Relaxed structures from a DFT study of these cases:
- Mo(CO)6 adsorbed on a full inhibitor layer of butylamine (bound by BuNH2 + OH* → C4H10N* + H2O; 3.6 per nm²) on amorphous Al2O3 with 7.2 OH per nm²
- the reaction Mo(CO)6 → Mo(CO)5* + CO at a full inhibitor layer of butylamine (bound by BuNH2 + OH* → C4H10N* + H2O; 3.6 per nm²) on amorphous Al2O3 with 7.2 OH per nm²
- Mo(CO)6 adsorbed on a full inhibitor layer of butylamine (bound by BuNH2 + OH* → C4H10N* + H2O; 3.6 per nm²), less one molecule per cell, on amorphous Al2O3 with 7.2 OH per nm²
- the reaction Mo(CO)6 → Mo(CO)5* + CO at a full inhibitor layer of butylamine (bound by BuNH2 + OH* → C4H10N* + H2O; 3.6 per nm²), less one molecule per cell, on amorphous Al2O3 with 7.2 OH per nm²

They can include metastable forms and reference structures, such as a clean host or a free molecule. Learned potentials proposed many of the starting structures, and made any amorphous part.

A slab (Al36C22H50MoN4O63), relaxed in r2SCAN+rVV10 with the first 52 atoms held:
176
Lattice="10.3634 0 0 -0.0736 10.699 0 0 0 32.5" pbc="T T F"
H 0.559 4.656 6
H 9.607 0.713 6.199
H 5.632 10.403 6.731
O 0.467 5.129 6.829
O 9.748 10.666 6.761
H 9.216 6.821 7.071
O 5.081 10.394 7.52
H 5.85 3.325 7.611
H 1.074 0.032 7.696
O 8.667 6.339 7.703
O 9.895 2.857 7.856
O 7.309 9.059 7.923
O 7.394 1.112 8.008
O 5.21 2.731 8.013
O 2.407 3.369 8.13
Al 9.449 4.684 8.081
Al 1.776 5.05 8.104
O 2.843 6.349 8.106
Al 8.641 10.293 8.097
O 1.708 0.529 8.281
Al 1.059 2.227 8.485
Al 5.694 1.061 8.626
O 7.882 4.029 8.639
O 9.609 8.793 8.656
Al 8.473 2.212 8.85
Al 5.698 9.097 8.78
Al 8.071 7.672 8.858
O 3.776 9.044 9.201
Al 3.864 3.176 9.336
O 0.419 4.942 9.326
O 9.387 0.712 9.424
Al 3.141 7.388 9.432
O 4.031 1.361 9.509
O 6.329 7.542 9.528
Al 2.936 10.63 9.5
O 5.972 10.427 9.972
Al 6.879 4.149 10.114
O 0.801 2.328 10.245
O 5.134 4.168 10.174
Al 10.305 8.272 10.16
O 1.593 7.613 10.329
O 9.011 7.104 10.36
O 7.605 2.534 10.503
O 2.728 4.054 10.619
Al 0.226 0.58 10.739
O 4.096 6.629 10.674
Al 0.954 4.024 10.781
O 1.936 10.629 10.955
O 7.274 5.504 11.122
Al 5.875 6.843 11.183
O 9.971 9.604 11.252
Al 4.009 4.947 11.604
Al 8.881 5.957 11.687
Al 5.942 10.104 11.666
O 10.094 4.627 11.928
Al 8.122 1.652 11.999
Al 1.979 7.228 12.099
O 9.859 1.356 12.231
O 6.345 8.385 12.173
O 7.352 0.179 12.375
O 5.267 5.907 12.592
Al 2.578 10.396 12.63
O 4.485 10.564 12.601
O 4.533 3.491 12.689
O 2.543 5.669 12.719
O 0.301 7.495 12.765
O 2.794 8.564 12.9
Al 10.077 9.181 12.907
O 2.36 1.417 13.2
O 7.505 2.719 13.368
O 8.656 5.956 13.454
O 0.926 10.21 13.534
Al 0.549 1.221 13.827
Al 3.464 2.586 13.751
Al 5.886 3.293 13.787
Al 9.92 4.573 13.777
Al 7.108 8.599 13.792
O 0.409 3.022 14.093
O 8.852 8.753 14.101
Al 4.993 0.065 14.345
Al 5.215 6.227 14.264
O 4.971 1.859 14.546
H 1.294 3.309 14.52
Al 2.404 5.46 14.62
O 0.643 5.633 14.627
O 6.599 7.189 14.715
Al 10.218 7.246 14.696
Al 2.795 8.427 14.715
O 9.262 0.989 14.793
O 2.741 3.751 14.785
O 6.102 4.728 14.842
O 6.502 10.01 14.761
Al 8.383 2.51 14.935
O 3.673 6.791 14.883
Al 7.712 5.696 14.964
O 3.643 9.891 15.123
O 8.74 4.178 15.192
O 1.228 8.099 15.401
Al 7.959 10.669 15.578
H 2.328 0.572 15.765
N 1.365 0.913 15.816
H 0.84 0.062 16.018
N 8.888 6.749 16.101
H 6.288 1.768 16.171
N 7.295 1.675 16.261
H 8.377 7.59 16.366
H 0.4 2.594 16.612
N 2.199 5.527 16.705
C 1.177 1.881 16.915
H 1.472 4.835 16.858
H 1.776 6.442 16.871
H 9.352 9.355 16.916
O 8.47 9.733 16.943
H 2.098 2.463 17.008
H 10.039 5.321 17.116
H 3.828 4.38 17.311
C 9.282 6.068 17.353
H 6.809 4.019 17.5
C 7.679 2.072 17.638
H 8.715 2.434 17.633
C 3.296 5.278 17.645
H 3.996 6.111 17.561
O 5.188 0.215 17.736
H 8.435 5.49 17.742
O 6.374 6.796 17.771
H 10.28 0.581 18.039
C 0.774 1.234 18.233
H 5.746 2.813 18.195
C 6.785 3.168 18.189
H 2.317 10.504 18.196
H 7.674 1.198 18.296
H 0.382 7.391 18.275
C 9.748 6.981 18.482
H 9.076 7.844 18.541
C 6.307 7.595 18.585
C 5.474 10.268 18.604
C 1.886 0.451 18.926
H 0.408 2.012 18.918
H 3.394 2.024 18.894
H 2.11 4.276 19.128
C 2.804 5.126 19.076
H 2.222 6.013 19.346
C 2.893 1.367 19.61
C 7.197 3.598 19.594
H 8.278 3.769 19.609
H 10.302 5.307 19.714
H 1.368 10.483 19.669
H 6.736 4.562 19.826
C 9.72 6.231 19.812
H 4.447 3.992 19.854
H 4.661 5.723 19.968
H 8.689 5.911 19.995
C 7.952 9.711 20.044
H 3.668 0.802 20.132
C 3.921 4.922 20.086
Mo 6.028 8.959 20.088
O 8.979 10.205 20.089
O 2.934 8.258 20.196
C 4.06 8.455 20.163
H 2.394 1.998 20.35
H 7.35 1.646 20.538
H 5.754 2.383 20.667
C 6.827 2.594 20.677
H 0.874 7.361 20.879
C 10.213 7.017 21.016
H 9.596 7.898 21.196
C 6.529 7.479 21.421
C 3.427 4.891 21.524
C 5.64 10.241 21.647
H 7.082 2.965 21.671
H 2.689 4.098 21.668
H 2.946 5.835 21.793
H 10.18 6.405 21.92
O 6.786 6.615 22.124
H 4.245 4.717 22.226
O 5.469 0.211 22.539

A slab (Al36C22H50MoN4O63), relaxed in r2SCAN+rVV10 with the first 52 atoms held:
176
Lattice="10.3634 0 0 -0.0736 10.699 0 0 0 32.5" pbc="T T F"
H 0.559 4.656 6
H 9.607 0.713 6.199
H 5.632 10.403 6.731
O 0.467 5.129 6.829
O 9.748 10.666 6.761
H 9.216 6.821 7.071
O 5.081 10.394 7.52
H 5.85 3.325 7.611
H 1.074 0.032 7.696
O 8.667 6.339 7.703
O 9.895 2.857 7.856
O 7.309 9.059 7.923
O 7.394 1.112 8.008
O 5.21 2.731 8.013
O 2.407 3.369 8.13
Al 9.449 4.684 8.081
Al 1.776 5.05 8.104
O 2.843 6.349 8.106
Al 8.641 10.293 8.097
O 1.708 0.529 8.281
Al 1.059 2.227 8.485
Al 5.694 1.061 8.626
O 7.882 4.029 8.639
O 9.609 8.793 8.656
Al 8.473 2.212 8.85
Al 5.698 9.097 8.78
Al 8.071 7.672 8.858
O 3.776 9.044 9.201
Al 3.864 3.176 9.336
O 0.419 4.942 9.326
O 9.387 0.712 9.424
Al 3.141 7.388 9.432
O 4.031 1.361 9.509
O 6.329 7.542 9.528
Al 2.936 10.63 9.5
O 5.972 10.427 9.972
Al 6.879 4.149 10.114
O 0.801 2.328 10.245
O 5.134 4.168 10.174
Al 10.305 8.272 10.16
O 1.593 7.613 10.329
O 9.011 7.104 10.36
O 7.605 2.534 10.503
O 2.728 4.054 10.619
Al 0.226 0.58 10.739
O 4.096 6.629 10.674
Al 0.954 4.024 10.781
O 1.936 10.629 10.955
O 7.274 5.504 11.122
Al 5.875 6.843 11.183
O 9.971 9.604 11.252
Al 4.009 4.947 11.604
Al 8.886 5.959 11.701
Al 5.943 10.106 11.664
O 10.098 4.618 11.947
Al 8.122 1.666 12.015
Al 1.977 7.214 12.089
O 9.859 1.365 12.236
O 6.344 8.386 12.179
O 7.338 0.197 12.381
O 5.274 5.901 12.587
Al 2.575 10.4 12.622
O 4.48 10.57 12.585
O 4.522 3.497 12.7
O 2.535 5.658 12.722
O 0.292 7.471 12.744
O 2.791 8.561 12.871
Al 10.078 9.161 12.895
O 2.355 1.416 13.224
O 7.51 2.732 13.396
O 8.659 5.949 13.478
O 0.92 10.203 13.501
Al 0.526 1.205 13.842
Al 3.453 2.595 13.769
Al 5.883 3.298 13.79
Al 9.923 4.564 13.805
Al 7.107 8.595 13.799
O 8.854 8.729 14.077
O 0.397 3.005 14.156
Al 4.999 0.068 14.321
Al 5.222 6.222 14.256
O 4.971 1.859 14.544
H 1.273 3.289 14.593
Al 2.399 5.461 14.638
O 0.641 5.633 14.659
O 6.595 7.188 14.73
Al 10.197 7.244 14.682
Al 2.799 8.414 14.674
O 9.224 0.992 14.795
O 2.745 3.755 14.824
O 3.674 6.79 14.846
O 6.497 10.007 14.76
O 6.1 4.729 14.853
Al 8.374 2.523 14.984
Al 7.717 5.699 15.001
O 3.654 9.873 15.087
O 8.743 4.189 15.235
O 1.224 8.111 15.354
H 2.311 0.413 15.621
Al 7.925 10.691 15.6
N 1.342 0.72 15.757
H 0.791 10.522 15.864
N 8.867 6.799 16.12
H 6.26 1.798 16.174
N 7.263 1.678 16.306
H 8.357 7.654 16.343
N 2.306 5.576 16.758
H 1.912 2.33 16.939
H 9.373 9.44 16.935
O 8.47 9.761 16.939
C 1.229 1.478 17.005
H 1.652 4.84 17
H 4.285 4.912 16.954
H 1.843 6.463 16.953
H 4.006 1.423 17.078
H 0.218 1.891 17.062
H 4.182 7.446 17.129
H 10.108 5.49 17.17
C 9.403 6.286 17.399
H 2.853 9.901 17.445
H 7.502 4.077 17.564
C 3.542 5.443 17.559
C 7.571 1.958 17.733
H 0.435 7.908 17.683
H 8.658 1.932 17.867
H 5.96 3.357 17.992
H 8.605 5.817 17.992
H 6.128 6.139 18.015
C 4.087 6.791 18.001
H 4.998 0.401 18.119
C 4.043 0.928 18.053
H 6.227 8.621 18.136
C 1.513 0.629 18.242
C 7.039 3.307 18.188
C 2.812 10.654 18.238
C 10.032 7.376 18.263
H 0.657 10.564 18.331
H 7.176 1.15 18.358
H 3.355 4.82 18.445
H 9.253 8.109 18.502
C 5.443 6.676 18.683
H 3.371 7.272 18.681
H 4.037 1.708 18.82
O 0.526 3.739 18.83
C 6.036 8.033 19.036
H 1.423 1.258 19.134
H 2.941 10.117 19.183
H 1.14 6.247 19.368
H 5.347 6.058 19.584
C 0.261 6.869 19.572
H 6.986 7.931 19.566
C 7.31 3.588 19.665
H 5.356 8.601 19.678
H 7.28 4.668 19.843
H 8.333 3.274 19.903
C 0.694 3.535 19.942
H 1.395 8.653 20.045
H 9.892 6.218 20.065
H 5.314 3.263 20.43
H 6.32 1.816 20.464
C 0.647 8.006 20.509
C 6.33 2.898 20.607
H 10.141 8.624 20.746
H 1.065 7.638 21.448
O 3.298 1.084 21.47
C 2.468 1.853 21.616
O 9.205 0.819 21.695
H 6.575 3.094 21.653
C 9.955 1.67 21.811
Mo 0.953 3.208 21.94
C 2.331 4.734 21.943
O 3.107 5.571 21.893
C 9.782 4.521 22.328
O 8.916 5.228 22.553
C 1.174 2.92 23.968
O 1.294 2.773 25.092

A slab (Al36C22H50MoN4O63), relaxed in r2SCAN+rVV10 with the first 52 atoms held:
176
Lattice="10.3634 0 0 -0.0736 10.699 0 0 0 32.5" pbc="T T F"
H 0.559 4.656 6
H 9.607 0.713 6.199
H 5.632 10.403 6.731
O 0.467 5.129 6.829
O 9.748 10.666 6.761
H 9.216 6.821 7.071
O 5.081 10.394 7.52
H 5.85 3.325 7.611
H 1.074 0.032 7.696
O 8.667 6.339 7.703
O 9.895 2.857 7.856
O 7.309 9.059 7.923
O 7.394 1.112 8.008
O 5.21 2.731 8.013
O 2.407 3.369 8.13
Al 9.449 4.684 8.081
Al 1.776 5.05 8.104
O 2.843 6.349 8.106
Al 8.641 10.293 8.097
O 1.708 0.529 8.281
Al 1.059 2.227 8.485
Al 5.694 1.061 8.626
O 7.882 4.029 8.639
O 9.609 8.793 8.656
Al 8.473 2.212 8.85
Al 5.698 9.097 8.78
Al 8.071 7.672 8.858
O 3.776 9.044 9.201
Al 3.864 3.176 9.336
O 0.419 4.942 9.326
O 9.387 0.712 9.424
Al 3.141 7.388 9.432
O 4.031 1.361 9.509
O 6.329 7.542 9.528
Al 2.936 10.63 9.5
O 5.972 10.427 9.972
Al 6.879 4.149 10.114
O 0.801 2.328 10.245
O 5.134 4.168 10.174
Al 10.305 8.272 10.16
O 1.593 7.613 10.329
O 9.011 7.104 10.36
O 7.605 2.534 10.503
O 2.728 4.054 10.619
Al 0.226 0.58 10.739
O 4.096 6.629 10.674
Al 0.954 4.024 10.781
O 1.936 10.629 10.955
O 7.274 5.504 11.122
Al 5.875 6.843 11.183
O 9.971 9.604 11.252
Al 4.009 4.947 11.604
Al 8.881 5.957 11.687
Al 5.94 10.105 11.666
O 10.094 4.627 11.927
Al 8.122 1.651 11.999
Al 1.979 7.228 12.1
O 9.859 1.356 12.229
O 6.344 8.386 12.171
O 7.35 0.18 12.377
O 5.266 5.907 12.592
Al 2.577 10.394 12.631
O 4.483 10.563 12.603
O 4.534 3.489 12.685
O 2.544 5.671 12.72
O 0.299 7.495 12.766
O 2.794 8.562 12.904
Al 10.076 9.18 12.907
O 2.361 1.413 13.208
O 7.505 2.72 13.367
O 8.657 5.955 13.454
O 0.925 10.209 13.534
Al 0.547 1.219 13.827
Al 3.466 2.585 13.75
Al 5.886 3.293 13.784
Al 9.921 4.572 13.776
Al 7.106 8.6 13.789
O 0.414 3.022 14.087
O 8.85 8.758 14.101
Al 4.992 0.064 14.348
Al 5.214 6.226 14.264
O 4.974 1.859 14.543
H 1.298 3.31 14.511
Al 2.405 5.462 14.622
O 0.643 5.632 14.626
O 6.599 7.188 14.708
Al 10.22 7.243 14.699
Al 2.796 8.426 14.719
O 9.26 0.992 14.78
O 2.748 3.754 14.781
O 6.103 4.727 14.84
O 6.502 10.008 14.763
Al 8.38 2.51 14.935
O 3.675 6.789 14.891
Al 7.712 5.695 14.963
O 3.645 9.888 15.129
O 8.743 4.176 15.192
O 1.228 8.098 15.402
Al 7.966 10.665 15.57
H 2.304 0.566 15.8
N 1.341 0.911 15.833
H 0.802 0.073 16.045
N 8.885 6.751 16.101
H 6.294 1.764 16.164
N 7.301 1.669 16.26
H 8.374 7.595 16.354
H 0.319 2.57 16.591
N 2.188 5.503 16.709
H 1.411 4.858 16.815
C 1.144 1.915 16.895
H 2.038 2.545 16.915
H 1.82 6.431 16.922
H 9.369 9.349 16.899
O 8.495 9.747 16.939
H 10.014 5.324 17.144
H 3.778 4.262 17.224
C 9.264 6.082 17.365
H 6.848 4.011 17.478
O 5.063 0.372 17.648
C 7.672 2.049 17.645
O 6.332 6.73 17.644
H 8.719 2.374 17.661
C 3.245 5.119 17.65
H 3.959 5.942 17.704
H 8.409 5.519 17.757
H 0.025 0.624 18.197
H 5.753 2.836 18.168
C 6.798 3.169 18.176
H 7.624 1.172 18.298
C 0.847 1.347 18.275
H 0.374 7.401 18.261
H 2.358 10.597 18.325
C 6.17 7.55 18.422
C 9.736 7.011 18.477
H 9.075 7.883 18.518
C 5.276 10.313 18.45
H 0.468 2.158 18.913
H 2.011 3.927 18.936
C 2.042 0.701 18.96
H 2.846 1.444 19.046
C 2.693 4.783 19.027
O 2.706 8.005 19.267
H 2.084 5.62 19.383
C 7.193 3.616 19.579
H 8.262 3.85 19.59
C 3.769 8.3 19.567
H 4.382 3.64 19.677
H 10.208 5.329 19.738
H 6.678 4.553 19.812
C 9.697 6.296 19.827
Mo 5.692 8.903 19.881
C 7.609 9.64 20.026
C 3.765 4.462 20.052
H 8.653 6.055 20.053
O 8.646 10.105 20.127
H 4.438 5.323 20.151
C 1.681 0.157 20.335
H 0.885 10.043 20.253
H 7.497 1.694 20.554
H 5.838 2.291 20.64
C 6.889 2.593 20.667
H 0.989 7.276 20.838
H 2.479 10.475 20.869
H 1.23 0.936 20.956
C 10.291 7.076 20.99
H 9.795 8.04 21.116
H 2.551 3.211 21.335
C 6.074 7.439 21.275
C 3.192 4.093 21.412
C 5.133 10.163 21.408
H 7.088 2.999 21.66
H 2.585 4.908 21.815
H 10.184 6.524 21.926
O 6.288 6.612 22.034
H 3.979 3.871 22.135
O 4.904 0.141 22.276

A slab (Al36C16H50N4O57), relaxed in r2SCAN+rVV10 with the first 52 atoms held:
163
Lattice="10.3634 0 0 -0.0736 10.699 0 0 0 30" pbc="T T F"
H 0.559 4.656 6
H 9.607 0.713 6.199
H 5.632 10.403 6.731
O 0.467 5.129 6.829
O 9.748 10.666 6.761
H 9.216 6.821 7.071
O 5.081 10.394 7.52
H 5.85 3.325 7.611
H 1.074 0.032 7.696
O 8.667 6.339 7.703
O 9.895 2.857 7.856
O 7.309 9.059 7.923
O 7.394 1.112 8.008
O 5.21 2.731 8.013
O 2.407 3.369 8.13
Al 9.449 4.684 8.081
Al 1.776 5.05 8.104
O 2.843 6.349 8.106
Al 8.641 10.293 8.097
O 1.708 0.529 8.281
Al 1.059 2.227 8.485
Al 5.694 1.061 8.626
O 7.882 4.029 8.639
O 9.609 8.793 8.656
Al 8.473 2.212 8.85
Al 5.698 9.097 8.78
Al 8.071 7.672 8.858
O 3.776 9.044 9.201
Al 3.864 3.176 9.336
O 0.419 4.942 9.326
O 9.387 0.712 9.424
Al 3.141 7.388 9.432
O 4.031 1.361 9.509
O 6.329 7.542 9.528
Al 2.936 10.63 9.5
O 5.972 10.427 9.972
Al 6.879 4.149 10.114
O 0.801 2.328 10.245
O 5.134 4.168 10.174
Al 10.305 8.272 10.16
O 1.593 7.613 10.329
O 9.011 7.104 10.36
O 7.605 2.534 10.503
O 2.728 4.054 10.619
Al 0.226 0.58 10.739
O 4.096 6.629 10.674
Al 0.954 4.024 10.781
O 1.936 10.629 10.955
O 7.274 5.504 11.122
Al 5.875 6.843 11.183
O 9.971 9.604 11.252
Al 4.009 4.947 11.604
Al 8.882 5.956 11.692
Al 5.943 10.108 11.665
O 10.098 4.628 11.937
Al 8.124 1.661 12.007
Al 1.978 7.228 12.099
O 9.862 1.365 12.226
O 6.343 8.384 12.17
O 7.349 0.189 12.373
O 5.27 5.904 12.59
Al 2.578 10.402 12.626
O 4.485 10.567 12.596
O 4.535 3.49 12.686
O 2.538 5.669 12.723
O 0.298 7.493 12.772
O 2.794 8.568 12.892
Al 10.077 9.182 12.906
O 2.362 1.421 13.204
O 7.505 2.723 13.385
O 8.662 5.955 13.466
O 0.926 10.214 13.523
Al 0.543 1.225 13.826
Al 3.466 2.59 13.753
Al 5.885 3.293 13.788
Al 9.926 4.571 13.793
Al 7.099 8.588 13.787
O 0.423 3.027 14.108
O 8.842 8.771 14.092
Al 5.001 0.067 14.337
Al 5.215 6.221 14.26
O 4.976 1.86 14.547
H 1.298 3.309 14.543
Al 2.407 5.465 14.63
O 0.646 5.631 14.657
O 6.597 7.181 14.719
Al 10.22 7.244 14.699
Al 2.799 8.433 14.703
O 9.255 1.001 14.761
O 2.769 3.763 14.796
O 6.101 4.726 14.848
O 6.5 9.996 14.752
O 3.675 6.802 14.866
Al 8.368 2.505 14.966
Al 7.716 5.69 14.977
O 3.644 9.899 15.114
O 8.743 4.174 15.209
O 1.23 8.109 15.391
Al 7.989 10.634 15.537
H 2.295 0.482 15.685
N 1.349 0.866 15.786
H 0.797 0.037 16.005
N 8.866 6.779 16.105
H 6.306 1.729 16.232
N 7.314 1.612 16.291
H 8.353 7.633 16.325
N 2.307 5.555 16.741
H 2.063 2.549 16.765
H 9.46 9.341 16.796
C 1.285 1.798 16.92
H 0.329 2.333 16.872
H 1.91 6.476 16.928
O 8.595 9.747 16.888
H 1.599 4.874 17.001
H 4.05 1.577 17.231
H 3.955 4.38 17.224
H 9.966 5.375 17.205
H 4.236 6.116 17.273
C 9.298 6.217 17.403
H 7.486 3.955 17.544
C 3.521 5.333 17.541
C 7.73 1.844 17.697
H 8.825 1.829 17.741
H 2.672 10.2 17.7
H 8.432 5.792 17.93
H 0.476 7.655 17.874
C 3.98 1.173 18.245
H 6.112 3.122 18.245
C 7.207 3.16 18.241
H 7.399 1.005 18.315
C 1.43 1.115 18.275
C 9.94 7.231 18.339
C 2.728 0.322 18.426
H 0.574 0.446 18.427
H 4.884 0.588 18.428
H 9.247 8.068 18.477
H 3.98 2.02 18.939
C 3.269 5.348 19.04
H 1.373 1.881 19.06
H 2.557 4.551 19.295
H 2.782 6.293 19.309
H 2.667 10.556 19.416
C 7.729 3.49 19.637
H 8.824 3.534 19.606
H 4.997 4.221 19.621
H 0.541 5.755 19.581
H 5.255 5.952 19.589
C 10.268 6.638 19.702
H 7.396 4.495 19.911
C 4.531 5.178 19.87
H 9.343 6.279 20.168
H 1.51 8.018 20.18
H 7.691 1.505 20.539
C 0.582 7.645 20.623
H 6.193 2.414 20.729
C 7.283 2.502 20.71
H 10.299 8.509 20.794
C 4.261 5.239 21.367
H 3.832 6.203 21.649
H 0.826 7.209 21.593
H 7.608 2.823 21.701
H 3.552 4.462 21.665
H 5.175 5.094 21.946

A slab (Al36C16H50N4O57), relaxed in r2SCAN+rVV10 with the first 52 atoms held:
163
Lattice="10.3634 0 0 -0.0736 10.699 0 0 0 30" pbc="T T F"
H 0.559 4.656 6
H 9.607 0.713 6.199
H 5.632 10.403 6.731
O 0.467 5.129 6.829
O 9.748 10.666 6.761
H 9.216 6.821 7.071
O 5.081 10.394 7.52
H 5.85 3.325 7.611
H 1.074 0.032 7.696
O 8.667 6.339 7.703
O 9.895 2.857 7.856
O 7.309 9.059 7.923
O 7.394 1.112 8.008
O 5.21 2.731 8.013
O 2.407 3.369 8.13
Al 9.449 4.684 8.081
Al 1.776 5.05 8.104
O 2.843 6.349 8.106
Al 8.641 10.293 8.097
O 1.708 0.529 8.281
Al 1.059 2.227 8.485
Al 5.694 1.061 8.626
O 7.882 4.029 8.639
O 9.609 8.793 8.656
Al 8.473 2.212 8.85
Al 5.698 9.097 8.78
Al 8.071 7.672 8.858
O 3.776 9.044 9.201
Al 3.864 3.176 9.336
O 0.419 4.942 9.326
O 9.387 0.712 9.424
Al 3.141 7.388 9.432
O 4.031 1.361 9.509
O 6.329 7.542 9.528
Al 2.936 10.63 9.5
O 5.972 10.427 9.972
Al 6.879 4.149 10.114
O 0.801 2.328 10.245
O 5.134 4.168 10.174
Al 10.305 8.272 10.16
O 1.593 7.613 10.329
O 9.011 7.104 10.36
O 7.605 2.534 10.503
O 2.728 4.054 10.619
Al 0.226 0.58 10.739
O 4.096 6.629 10.674
Al 0.954 4.024 10.781
O 1.936 10.629 10.955
O 7.274 5.504 11.122
Al 5.875 6.843 11.183
O 9.971 9.604 11.252
Al 4.009 4.947 11.604
Al 8.883 5.956 11.692
Al 5.943 10.108 11.665
O 10.098 4.627 11.938
Al 8.124 1.66 12.007
Al 1.978 7.227 12.098
O 9.862 1.365 12.227
O 6.343 8.385 12.171
O 7.349 0.187 12.375
O 5.27 5.903 12.589
Al 2.578 10.402 12.627
O 4.485 10.569 12.595
O 4.532 3.491 12.687
O 2.538 5.669 12.723
O 0.297 7.491 12.769
O 2.793 8.568 12.89
Al 10.077 9.181 12.906
O 2.363 1.421 13.204
O 7.502 2.725 13.381
O 8.663 5.955 13.467
O 0.925 10.213 13.523
Al 0.545 1.225 13.828
Al 3.465 2.59 13.756
Al 5.882 3.296 13.787
Al 9.928 4.568 13.794
Al 7.1 8.593 13.789
O 0.426 3.025 14.109
O 8.842 8.768 14.093
Al 4.999 0.07 14.336
Al 5.214 6.225 14.258
O 4.976 1.862 14.548
H 1.303 3.311 14.542
Al 2.406 5.466 14.632
O 0.646 5.629 14.658
O 6.596 7.184 14.718
Al 10.216 7.24 14.697
Al 2.795 8.435 14.701
O 9.252 1.005 14.763
O 2.766 3.765 14.795
O 6.1 4.729 14.847
O 6.5 10.001 14.756
O 3.674 6.805 14.863
Al 8.362 2.507 14.961
Al 7.713 5.69 14.974
O 3.638 9.904 15.108
O 8.741 4.173 15.209
O 1.228 8.103 15.388
Al 7.986 10.642 15.544
H 2.273 0.414 15.69
N 1.349 0.852 15.789
H 0.746 0.066 16.025
N 8.864 6.773 16.105
H 6.303 1.732 16.244
N 7.313 1.622 16.295
H 8.351 7.625 16.333
N 2.316 5.573 16.744
H 2.233 2.439 16.803
H 0.482 2.467 16.804
H 9.455 9.332 16.795
C 1.351 1.802 16.909
H 1.943 6.51 16.906
O 8.601 9.76 16.893
H 1.591 4.919 17.027
H 9.985 5.375 17.192
H 4.315 5.986 17.153
H 3.845 4.309 17.366
C 9.297 6.198 17.398
H 7.217 3.958 17.546
C 3.526 5.34 17.546
C 7.753 1.895 17.687
H 8.844 2.015 17.689
H 8.438 5.743 17.911
H 0.444 7.656 17.894
H 2.147 0.419 18.349
H 7.55 1.022 18.312
C 1.321 1.137 18.277
C 7.106 3.141 18.266
C 9.909 7.217 18.348
H 0.394 0.556 18.373
H 6.027 2.965 18.367
H 9.202 8.042 18.479
C 3.333 5.608 19.03
H 2.995 6.643 19.163
H 0.662 2.935 19.255
C 1.417 2.152 19.409
H 2.39 2.654 19.355
H 2.531 4.969 19.416
H 5.408 5.984 19.443
H 8.779 3.689 19.494
C 7.698 3.547 19.613
H 0.544 5.774 19.601
H 4.905 4.331 19.731
C 10.233 6.629 19.714
C 4.593 5.373 19.849
H 7.299 4.524 19.9
H 9.315 6.231 20.16
H 1.406 8.073 20.23
H 7.876 1.573 20.524
C 7.429 2.547 20.732
C 0.488 7.656 20.653
C 1.231 1.531 20.786
H 10.164 8.49 20.819
H 0.25 1.056 20.867
H 6.355 2.395 20.867
H 1.984 0.762 20.972
C 4.398 5.683 21.327
H 4.107 6.726 21.474
H 1.308 2.276 21.58
H 0.734 7.224 21.625
H 7.837 2.899 21.682
H 3.609 5.057 21.753
H 5.31 5.506 21.899
